Relaxed structures from a DFT study of Mg on Ga's site at the threading screw (c-type) dislocation in GaN (P63mc)

They can include metastable forms and reference structures, such as a clean host or a free molecule. Learned potentials proposed many of the starting structures, and made any amorphous part.

The defect in the dipole's cell (Ga335MgN336, charge +1), relaxed in r2SCAN:
672
Lattice="17.5781 -19.2567 2.5678 20.6375 19.2567 -2.5087 0 0 10.3674" pbc="T T T"
N 15.379 13.3 -1.373
N 16.966 10.535 -1.333
N 23.313 10.562 -1.308
N 24.895 13.329 -1.295
N 20.14 10.551 -1.243
N 18.548 13.311 -1.181
N 21.722 13.323 -1.16
N 23.292 16.094 -0.991
Ga 13.75 8.696 -0.912
Ga 26.522 8.734 -0.897
N 20.117 16.083 -0.942
Ga 15.348 11.448 -0.789
Ga 15.344 5.948 -0.659
Ga 24.921 5.994 -0.69
Ga 16.942 8.701 -0.681
Ga 23.329 8.729 -0.674
Ga 24.925 11.479 -0.737
Ga 20.136 8.716 -0.6
Ga 18.538 11.457 -0.614
Ga 21.732 11.47 -0.598
Ga 16.941 14.203 -0.558
Ga 18.541 5.963 -0.513
Ga 21.732 5.979 -0.521
Ga 20.13 14.212 -0.455
Ga 23.322 14.223 -0.51
Ga 23.324 3.249 -0.359
N 4.249 3.242 -0.251
Ga 16.952 3.213 -0.331
Ga 20.142 3.226 -0.286
Ga 18.525 16.957 -0.229
Ga 21.707 16.966 -0.222
Ga 12.197 0.462 0.016
Ga 15.383 0.467 -0.013
Ga 18.566 0.471 -0.002
Ga 21.739 0.486 0.003
N 32.804 3.207 0.027
N 7.496 3.231 0.057
N 9.263 0.389 0.231
Ga 2.633 2.289 0.232
Ga 23.381 -2.265 0.382
Ga 5.828 2.287 0.351
Ga 34.458 2.263 0.393
N 28.27 -3.152 0.518
Ga 13.823 -2.283 0.477
N 9.053 5.951 0.502
N 31.236 5.971 0.471
Ga 26.581 -2.238 0.632
N 29.604 3.227 0.622
Ga 31.252 2.24 0.679
N 10.62 8.705 0.7
N 29.657 8.73 0.729
Ga 24.981 -5.017 0.789
N 8.947 -3.145 0.771
N 10.741 3.214 0.805
N 7.429 -5.924 0.914
Ga 12.242 -5.021 0.903
Ga 10.632 -2.242 0.933
Ga 9.051 2.385 0.87
Ga 7.394 5.031 0.872
Ga 32.874 5.02 0.854
N 28.069 5.963 0.918
N 12.222 5.945 0.972
N 13.793 8.698 1.043
Ga 10.651 -7.767 1.136
Ga 26.568 -7.784 1.088
N 26.487 8.73 1.059
Ga 28.154 -5.003 1.209
N 31.387 -3.173 1.191
Ga 8.986 7.777 1.152
N 15.39 11.442 1.165
N 24.9 11.495 1.218
N 5.813 -3.163 1.312
N 26.523 3.15 1.315
Ga 29.723 5.034 1.301
N 15.373 5.921 1.297
N 24.912 5.945 1.265
N 16.965 8.687 1.273
N 23.317 8.716 1.28
N 18.555 11.46 1.339
Ga 9.062 -4.983 1.357
N 13.801 3.137 1.435
Ga 10.583 5.023 1.39
N 18.554 5.932 1.442
N 21.734 5.944 1.434
N 20.141 8.704 1.353
N 21.727 11.478 1.355
N 16.978 14.218 1.395
N 23.309 14.252 1.444
Ga 7.478 -7.767 1.492
Ga 29.739 -7.795 1.459
N 34.526 -3.175 1.536
Ga 12.164 7.784 1.54
Ga 28.117 7.806 1.535
N 20.138 14.235 1.499
Ga 29.765 -2.24 1.607
N 28.444 0.333 1.584
N 16.973 3.165 1.625
N 23.342 3.177 1.598
Ga 31.333 -5.049 1.714
N 7.162 -0.37 1.66
N 20.156 3.178 1.67
Ga 13.757 10.532 1.656
Ga 26.524 10.567 1.709
N 18.549 16.994 1.725
N 21.715 17.003 1.732
Ga 5.876 -5.029 1.78
N 4.164 -0.389 1.804
Ga 28.186 2.312 1.803
Ga 26.541 5.053 1.797
Ga 15.347 7.78 1.841
Ga 24.935 7.808 1.837
Ga 7.396 -2.251 1.885
N 1.024 -0.409 1.855
N 32.891 -0.384 1.907
N 36.072 -0.412 1.924
N 15.412 0.395 1.943
N 24.967 0.404 1.922
Ga 13.751 5.026 1.867
Ga 16.952 10.525 1.898
Ga 23.336 10.558 1.922
Ga 15.372 13.253 1.858
Ga 24.93 13.319 1.933
N 29.597 -0.274 2.016
N 12.25 0.291 1.971
N 18.586 0.419 1.953
N 21.769 0.425 1.959
Ga 12.228 2.22 2.05
Ga 18.545 7.79 1.995
Ga 21.74 7.803 1.994
Ga 20.143 10.544 1.988
Ga 18.548 13.281 2.049
Ga 16.949 5.041 2.094
Ga 23.34 5.059 2.07
Ga 21.736 13.301 2.069
Ga 4.25 -2.278 2.186
Ga 32.927 -2.303 2.187
N 2.619 2.353 2.188
Ga 20.145 5.052 2.155
Ga 23.325 16.058 2.236
N 15.393 -16.032 2.31
N 18.608 -16.023 2.252
N 17.015 -2.337 2.273
N 20.207 -2.327 2.256
N 23.409 -2.327 2.341
Ga 8.805 0.344 2.305
Ga 15.379 2.288 2.313
Ga 24.946 2.314 2.258
N 5.806 2.382 2.301
Ga 20.133 16.041 2.287
N 13.836 -2.361 2.428
Ga 18.561 2.301 2.39
Ga 21.749 2.311 2.384
N 34.44 2.346 2.353
N 17.001 -13.291 2.504
N 20.213 -13.284 2.51
N 18.613 -5.072 2.481
N 21.811 -5.065 2.533
N 18.609 -10.549 2.605
N 17.011 -7.813 2.627
N 20.213 -7.808 2.616
N 15.418 -5.08 2.579
N 26.638 -2.359 2.607
Ga 2.604 0.463 2.589
Ga 5.718 0.475 2.582
N 13.792 -13.293 2.659
N 23.427 -13.288 2.691
N 15.404 -10.553 2.683
N 21.816 -10.546 2.684
N 25.008 -5.059 2.744
Ga 13.843 -0.459 2.748
Ga 17 -0.454 2.694
Ga 20.17 -0.447 2.695
Ga 23.336 -0.441 2.72
Ga 34.505 0.447 2.699
Ga 37.663 0.455 2.67
N 31.227 2.397 2.673
Ga 17.015 -16.974 2.805
N 13.813 -7.816 2.791
N 23.414 -7.802 2.757
Ga 26.44 -0.491 2.791
Ga 31.412 0.527 2.758
N 8.966 2.272 2.826
N 7.423 5.062 2.825
N 32.845 5.075 2.81
N 12.202 -10.537 2.907
N 25.018 -10.549 2.918
N 12.231 -5.091 2.855
N 10.678 -2.421 2.893
N 26.604 -7.795 3.044
Ga 18.609 -3.203 2.973
Ga 21.79 -3.196 3.012
Ga 4.204 3.213 2.975
Ga 15.419 -14.229 3.129
Ga 18.608 -14.222 3.06
Ga 21.794 -14.22 3.146
N 10.609 -7.771 3.093
Ga 15.44 -3.211 3.062
Ga 10.716 -0.535 3.103
N 9.032 7.768 3.11
Ga 17.016 -11.473 3.237
Ga 20.202 -11.467 3.239
Ga 17.024 -5.963 3.2
Ga 20.203 -5.956 3.181
N 28.203 -5.054 3.166
Ga 24.977 -3.191 3.196
Ga 32.879 3.202 3.239
Ga 15.43 -8.72 3.339
Ga 18.612 -8.715 3.255
Ga 21.795 -8.711 3.323
Ga 23.383 -5.951 3.314
N 9.009 -4.991 3.318
Ga 7.378 3.18 3.269
N 29.635 5.014 3.267
Ga 13.829 -11.469 3.387
Ga 23.385 -11.469 3.403
N 7.433 -7.755 3.449
N 29.785 -7.797 3.415
Ga 13.851 -5.974 3.379
Ga 12.3 -3.241 3.359
N 10.628 4.972 3.352
Ga 24.974 -8.714 3.542
N 29.926 -2.453 3.54
N 12.204 7.753 3.498
N 28.069 7.789 3.492
Ga 12.24 -8.703 3.566
Ga 26.557 -5.956 3.618
N 13.789 10.529 3.612
Ga 10.654 -11.462 3.677
Ga 10.654 -5.933 3.721
N 31.411 -5.082 3.663
N 5.844 -4.98 3.738
Ga 28.194 -3.239 3.744
Ga 8.979 5.924 3.726
Ga 31.291 5.944 3.699
N 26.488 10.561 3.664
N 7.429 -2.171 3.844
N 27.969 2.202 3.751
N 13.796 4.986 3.824
N 26.469 5.023 3.751
N 15.377 7.764 3.796
N 24.9 7.795 3.791
N 15.371 13.305 3.811
Ga 9.064 -8.693 3.895
Ga 28.15 -8.718 3.878
Ga 29.658 3.188 3.87
N 18.553 7.78 3.948
N 21.728 7.792 3.947
Ga 10.572 8.695 3.927
N 16.964 10.536 3.851
N 20.141 10.548 3.941
N 23.315 10.559 3.876
N 24.896 13.327 3.889
Ga 9.079 -3.165 3.976
N 12.242 2.177 3.995
Ga 10.564 3.136 3.997
N 16.967 5.012 4.048
N 23.308 5.035 4.023
Ga 29.703 8.72 3.956
N 18.549 13.304 4.003
N 21.723 13.321 4.024
Ga 29.75 -5.976 4.056
Ga 7.478 -5.929 4.141
N 32.99 -2.284 4.13
N 4.255 -2.232 4.142
N 20.141 5.026 4.108
Ga 28.111 5.968 4.144
N 24.871 2.271 4.209
Ga 12.153 5.93 4.199
N 20.119 16.08 4.242
N 23.293 16.092 4.193
Ga 29.794 -0.705 4.274
N 15.383 2.247 4.266
N 18.558 2.265 4.344
N 21.727 2.274 4.337
Ga 13.749 8.695 4.272
Ga 26.523 8.728 4.287
Ga 31.397 -3.308 4.441
Ga 15.344 11.45 4.394
Ga 24.926 11.476 4.447
Ga 5.897 -3.175 4.537
N 2.648 0.504 4.541
N 5.85 0.537 4.514
Ga 26.505 3.24 4.534
Ga 15.343 5.948 4.524
Ga 24.924 5.983 4.492
Ga 16.941 8.702 4.502
Ga 23.331 8.725 4.509
N 16.974 -0.491 4.648
N 20.152 -0.484 4.648
N 34.518 0.494 4.64
N 37.681 0.494 4.623
Ga 20.137 8.715 4.583
Ga 18.539 11.453 4.57
Ga 21.733 11.468 4.585
Ga 16.941 14.193 4.629
N 13.775 -0.509 4.704
N 23.305 -0.482 4.67
N 26.383 -0.485 4.715
N 31.334 0.387 4.722
Ga 13.741 3.199 4.657
Ga 18.54 5.964 4.671
Ga 21.732 5.978 4.663
Ga 20.13 14.21 4.729
Ga 23.323 14.222 4.673
N 17.004 -16.915 4.762
Ga 34.537 -3.243 4.766
Ga 23.319 3.246 4.823
N 18.597 -3.228 4.928
Ga 7.507 -0.402 4.899
Ga 27.99 0.504 4.891
N 4.251 3.243 4.932
Ga 16.95 3.213 4.852
Ga 20.138 3.227 4.898
N 18.605 -14.174 5.014
N 15.391 -3.233 5.018
N 21.799 -3.225 4.968
Ga 4.261 -0.448 5.038
Ga 18.522 16.953 4.95
Ga 21.707 16.965 4.961
N 15.404 -14.181 5.084
N 21.803 -14.165 5.1
N 20.21 -5.965 5.135
Ga 1.064 -0.46 5.085
Ga 32.956 -0.523 5.118
N 10.464 -0.406 5.084
N 17.006 -11.443 5.19
N 20.209 -11.437 5.192
N 18.61 -8.704 5.208
N 17.004 -5.968 5.154
N 25.004 -3.223 5.153
Ga 36.102 -0.472 5.16
Ga 12.196 0.462 5.2
Ga 15.38 0.467 5.171
Ga 18.559 0.471 5.182
Ga 21.723 0.485 5.189
Ga 24.851 0.524 5.169
N 7.497 3.232 5.241
N 32.814 3.224 5.202
N 13.803 -11.444 5.342
N 15.404 -8.706 5.293
N 21.815 -8.704 5.277
N 13.795 -5.964 5.335
N 23.416 -5.965 5.27
N 12.165 -3.206 5.323
N 23.412 -11.447 5.357
N 9.264 0.39 5.415
Ga 2.636 2.29 5.416
Ga 15.419 -16.058 5.539
Ga 18.603 -16.049 5.48
N 12.198 -8.703 5.523
N 25.016 -8.716 5.499
Ga 17.002 -2.285 5.502
Ga 20.185 -2.28 5.485
Ga 5.83 2.287 5.535
N 10.606 -11.468 5.635
N 26.615 -5.958 5.577
Ga 23.366 -2.268 5.566
Ga 34.467 2.261 5.582
Ga 17.014 -13.302 5.733
Ga 20.195 -13.296 5.739
N 10.589 -5.936 5.681
Ga 18.606 -5.037 5.711
N 28.226 -3.181 5.696
Ga 13.822 -2.283 5.661
N 9.054 5.952 5.686
N 31.229 5.962 5.658
Ga 18.607 -10.545 5.835
N 28.197 -8.726 5.835
Ga 20.202 -7.79 5.846
Ga 15.423 -5.039 5.81
Ga 21.791 -5.034 5.763
Ga 26.539 -2.268 5.82
N 29.556 3.21 5.819
Ga 13.834 -13.3 5.882
Ga 23.378 -13.302 5.917
Ga 15.424 -10.547 5.912
Ga 21.793 -10.545 5.913
N 9.019 -8.701 5.851
Ga 17.017 -7.792 5.858
Ga 31.268 2.334 5.923
N 10.62 8.707 5.884
N 29.655 8.73 5.912
Ga 13.832 -7.791 6.021
Ga 23.387 -7.792 5.987
N 29.785 -5.954 6.012
Ga 24.969 -5.03 5.977
N 8.947 -3.146 5.955
N 10.741 3.215 5.989
Ga 32.882 5.035 6.047
Ga 24.978 -10.556 6.146
Ga 12.239 -10.545 6.134
N 7.429 -5.926 6.097
Ga 12.241 -5.023 6.087
Ga 10.632 -2.243 6.117
Ga 9.052 2.386 6.054
Ga 7.395 5.032 6.056
N 28.057 5.969 6.098
N 12.222 5.946 6.156
N 13.792 8.7 6.227
N 26.484 8.733 6.242
Ga 10.649 -7.77 6.319
Ga 26.564 -7.791 6.272
Ga 8.986 7.778 6.336
N 15.387 11.446 6.348
Ga 28.141 -5.019 6.39
N 31.341 -3.151 6.379
N 24.9 5.958 6.447
N 24.898 11.497 6.402
Ga 9.062 -4.984 6.541
N 5.813 -3.164 6.496
N 26.481 3.18 6.493
Ga 29.705 5.041 6.492
N 15.372 5.922 6.481
N 16.963 8.689 6.456
N 20.138 8.707 6.537
N 23.313 8.722 6.463
N 18.552 11.465 6.524
N 21.724 11.481 6.539
Ga 29.737 -7.797 6.642
N 13.8 3.138 6.619
Ga 10.583 5.023 6.574
N 18.551 5.934 6.625
N 21.728 5.949 6.617
N 16.971 14.227 6.583
N 23.307 14.254 6.628
Ga 7.477 -7.77 6.675
N 34.528 -3.198 6.721
Ga 12.163 7.785 6.724
Ga 28.113 7.811 6.719
N 20.135 14.238 6.682
Ga 29.676 -2.22 6.766
N 7.163 -0.37 6.844
N 16.971 3.166 6.809
N 23.325 3.188 6.78
Ga 13.756 10.534 6.84
Ga 31.32 -5.037 6.891
N 28.121 0.368 6.892
N 20.15 3.18 6.853
Ga 26.522 10.57 6.892
N 18.539 16.995 6.905
N 21.709 17.003 6.916
Ga 5.876 -5.03 6.964
N 1.032 -0.409 7.04
N 4.167 -0.39 6.988
N 32.973 -0.441 7.037
Ga 28.114 2.319 6.984
Ga 26.526 5.066 6.976
Ga 15.347 7.782 7.025
Ga 24.93 7.816 7.02
Ga 15.368 13.256 7.041
Ga 7.396 -2.252 7.069
N 36.093 -0.415 7.115
N 15.411 0.395 7.127
N 18.582 0.419 7.138
N 21.758 0.427 7.145
N 24.929 0.425 7.124
Ga 13.751 5.027 7.05
Ga 16.951 10.527 7.081
Ga 23.334 10.562 7.105
Ga 24.928 13.321 7.116
N 12.249 0.291 7.155
Ga 12.228 2.22 7.234
Ga 18.544 7.791 7.178
Ga 21.737 7.807 7.178
Ga 20.141 10.547 7.171
Ga 18.543 13.287 7.233
N 29.353 -0.284 7.297
Ga 16.948 5.042 7.277
Ga 20.142 5.054 7.338
Ga 23.333 5.066 7.253
Ga 21.733 13.303 7.253
N 18.612 -16.021 7.436
Ga 4.25 -2.279 7.37
N 20.204 -2.326 7.441
Ga 32.929 -2.303 7.36
Ga 24.925 2.329 7.445
N 2.622 2.353 7.372
Ga 23.321 16.059 7.42
N 15.398 -16.027 7.496
N 17.014 -2.337 7.457
N 23.403 -2.322 7.524
Ga 8.805 0.345 7.489
Ga 15.377 2.288 7.496
N 34.442 2.334 7.541
N 5.807 2.382 7.485
Ga 20.126 16.044 7.469
N 13.835 -2.361 7.612
Ga 18.558 2.301 7.573
Ga 21.742 2.313 7.567
N 17.003 -13.288 7.687
N 20.214 -13.283 7.694
N 18.612 -5.072 7.665
N 21.81 -5.064 7.718
N 13.794 -13.287 7.839
N 18.609 -10.548 7.789
N 17.011 -7.813 7.811
N 20.213 -7.807 7.799
N 15.417 -5.081 7.763
N 26.623 -2.329 7.796
Ga 2.607 0.463 7.774
Ga 5.719 0.475 7.766
Mg 31.381 0.5 7.796
N 23.427 -13.287 7.875
N 15.404 -10.551 7.866
N 21.817 -10.545 7.868
N 23.415 -7.799 7.942
N 25.007 -5.048 7.933
Ga 13.842 -0.459 7.931
Ga 16.998 -0.454 7.878
Ga 20.167 -0.446 7.879
Ga 23.336 -0.434 7.902
Ga 26.508 -0.421 7.887
Ga 34.491 0.421 7.872
Ga 37.668 0.453 7.855
N 31.221 2.469 7.877
Ga 17.02 -16.973 7.989
N 13.812 -7.816 7.975
N 12.23 -5.091 8.039
N 8.966 2.272 8.01
N 7.424 5.062 8.009
N 32.86 5.089 8
N 12.2 -10.539 8.09
N 25.018 -10.547 8.102
N 10.677 -2.421 8.077
Ga 18.61 -14.22 8.244
N 26.604 -7.791 8.229
Ga 15.439 -3.211 8.245
Ga 18.608 -3.203 8.157
Ga 21.79 -3.194 8.195
Ga 4.205 3.214 8.159
Ga 15.422 -14.226 8.313
Ga 21.795 -14.219 8.33
N 10.608 -7.772 8.277
Ga 10.715 -0.535 8.287
N 9.033 7.769 8.294
Ga 17.017 -11.471 8.421
Ga 20.203 -11.466 8.423
Ga 18.612 -8.714 8.439
Ga 17.024 -5.962 8.384
Ga 20.203 -5.955 8.364
N 28.202 -5.045 8.351
Ga 24.982 -3.171 8.378
Ga 32.876 3.205 8.429
N 29.634 5.061 8.447
Ga 15.43 -8.719 8.523
Ga 21.796 -8.709 8.507
Ga 23.384 -5.946 8.498
N 9.008 -4.991 8.502
Ga 12.299 -3.241 8.543
Ga 7.379 3.18 8.453
N 10.628 4.972 8.536
Ga 13.831 -11.466 8.571
Ga 23.385 -11.468 8.587
N 7.432 -7.754 8.633
N 29.784 -7.793 8.599
Ga 13.851 -5.974 8.563
Ga 12.238 -8.703 8.75
Ga 24.975 -8.712 8.726
N 29.918 -2.437 8.735
N 12.205 7.754 8.682
N 28.068 7.803 8.676
Ga 26.555 -5.951 8.802
N 31.406 -5.075 8.842
N 13.79 10.53 8.796
N 26.487 10.567 8.848
Ga 10.651 -11.462 8.86
Ga 10.654 -5.933 8.905
N 5.843 -4.979 8.922
Ga 28.176 -3.229 8.923
N 27.993 2.307 8.935
N 26.467 5.051 8.933
Ga 8.98 5.925 8.91
Ga 31.3 5.959 8.879
N 7.427 -2.17 9.028
Ga 29.712 3.232 9.022
N 13.797 4.986 9.008
N 15.377 7.764 8.98
N 24.897 7.804 8.975
Ga 9.063 -8.692 9.079
Ga 28.15 -8.716 9.062
N 18.554 7.779 9.131
N 21.727 7.794 9.131
Ga 10.573 8.697 9.111
Ga 29.705 8.726 9.139
Ga 29.749 -5.972 9.239
Ga 9.078 -3.164 9.16
N 12.243 2.177 9.179
Ga 10.565 3.137 9.181
N 16.968 5.012 9.232
N 23.309 5.039 9.207
Ga 7.477 -5.928 9.325
N 32.968 -2.261 9.321
N 4.252 -2.231 9.326
Ga 29.775 -0.657 9.289
N 20.142 5.026 9.292
Ga 28.114 5.984 9.329
N 24.888 2.29 9.398
Ga 12.154 5.93 9.383
N 15.384 2.247 9.45
N 18.561 2.265 9.528
N 21.733 2.275 9.521
Ga 31.395 -3.307 9.622
Ga 5.895 -3.174 9.721
N 2.64 0.502 9.726
N 5.847 0.537 9.699
Ga 26.505 3.285 9.725
N 16.979 -0.49 9.832
N 20.164 -0.482 9.834
N 34.455 0.479 9.839
N 37.66 0.492 9.81
Ga 13.742 3.199 9.841
N 17.008 -16.916 9.946
Ga 34.521 -3.226 9.946
N 13.777 -0.508 9.888
N 23.332 -0.476 9.857
N 26.478 -0.428 9.868
N 31.205 0.424 9.948
Ga 27.983 0.679 10.008
N 18.602 -3.226 10.112
Ga 7.505 -0.402 10.082
N 18.607 -14.173 10.198
N 15.393 -3.232 10.202
N 21.811 -3.22 10.153
Ga 4.256 -0.448 10.222
N 15.408 -14.182 10.268
N 21.804 -14.164 10.284
N 17.007 -5.966 10.338
N 20.215 -5.962 10.319
N 25.035 -3.198 10.341
Ga 1.052 -0.46 10.268
Ga 32.855 -0.495 10.302
Ga 36.071 -0.473 10.335
N 10.464 -0.405 10.267
Ga 24.889 0.524 10.323
N 17.008 -11.442 10.374
N 20.211 -11.436 10.376
N 18.612 -8.702 10.392
N 13.808 -11.438 10.526
N 23.414 -11.445 10.541
N 15.406 -8.703 10.477
N 21.818 -8.701 10.461
N 13.796 -5.962 10.519
N 23.425 -5.956 10.454
N 12.166 -3.205 10.506
Ga 15.417 -16.063 10.719
Ga 18.605 -16.049 10.664
N 12.2 -8.698 10.706
N 25.02 -8.712 10.683
Ga 17.005 -2.284 10.686
Ga 20.192 -2.279 10.668
N 10.611 -11.454 10.816
N 26.627 -5.947 10.761
Ga 17.016 -13.302 10.916
Ga 20.197 -13.295 10.923
N 10.59 -5.933 10.864
Ga 18.609 -5.035 10.895
Ga 21.796 -5.03 10.946
Ga 18.609 -10.544 11.019
N 9.02 -8.696 11.035
N 28.199 -8.724 11.019
Ga 17.019 -7.79 11.042
Ga 20.204 -7.788 11.03
Ga 15.425 -5.037 10.994
Ga 13.843 -13.294 11.069
Ga 23.379 -13.301 11.101
Ga 15.428 -10.543 11.097
Ga 21.795 -10.543 11.097
Ga 13.834 -7.788 11.205
Ga 23.391 -7.786 11.17
N 29.792 -5.95 11.196
Ga 24.98 -10.553 11.33
Ga 12.243 -10.539 11.318
